Relaxed point defects in YbIr3Ge2 (Imma)

Each is one defect in a periodic cell, named by the atoms that it adds and removes. Nearby atoms may have rearranged, and its site needn't be the most stable one. Unless it was free, the lattice is the bulk crystal's, which may come from another functional.

One interstitial He atom (Ge16HeIr24Yb8, net moment 0.1 μB), relaxed in r2SCAN with the lattice free:
49
Lattice="-7.4856 0 -5.6356 11.2039 -4.8713 -2.7852 22.4078 -19.4853 -5.5703" pbc="T T T"
Ge 26.125 -23.574 -12.849
Ir 16.998 -19.501 -11.25
Ir 20.323 -19.488 -11.177
Ge 14.921 -15.415 -10.064
Yb 25.845 -21.931 -10.001
Ge 22.403 -18.686 -10.026
Yb 11.202 -12.188 -10.02
Ir 16.774 -17.059 -9.931
He 27.979 -21.926 -9.781
Ir 13.053 -17.059 -9.825
Ir 20.532 -17.059 -9.776
Ge 18.643 -18.687 -9.568
Ge 11.198 -15.408 -9.575
Ir 16.586 -14.566 -8.455
Ir 5.795 -9.748 -8.467
Ir 20.731 -19.467 -8.375
Ir 24.079 -19.525 -8.418
Ir 13.258 -14.6 -8.426
Ir 9.119 -9.76 -8.393
Ge 26.166 -20.308 -7.224
Yb 22.531 -17.06 -7.192
Ge 18.658 -13.846 -7.245
Ge 11.2 -10.561 -7.241
Yb 7.396 -7.317 -7.217
Ir 13.101 -12.188 -7
Ir -1.851 -2.445 -6.922
Yb 18.925 -17.06 -6.789
Ge 14.949 -13.849 -6.761
Ge 7.44 -10.56 -6.783
Yb 3.72 -7.316 -6.838
Ge -0.005 -4.097 -6.789
Ir 5.382 -4.936 -5.669
Ir 20.349 -14.605 -5.583
Ir 9.527 -9.78 -5.59
Ir 12.875 -9.723 -5.634
Ir 2.054 -4.905 -5.641
Ir 17.022 -14.564 -5.55
Ge 7.454 -5.659 -4.46
Ge 14.963 -8.939 -4.438
Ir 5.598 -7.315 -4.221
Ir 9.302 -7.317 -4.221
Yb 15.003 -12.189 -4.009
Ge 11.202 -8.948 -3.978
Ge 3.745 -5.656 -3.976
Yb -0.142 -2.446 -4.029
Ir 5.819 -4.939 -2.765
Ir 9.145 -4.901 -2.798
Ir 1.862 -2.446 -1.448
Ge -0.002 -0.814 -1.193
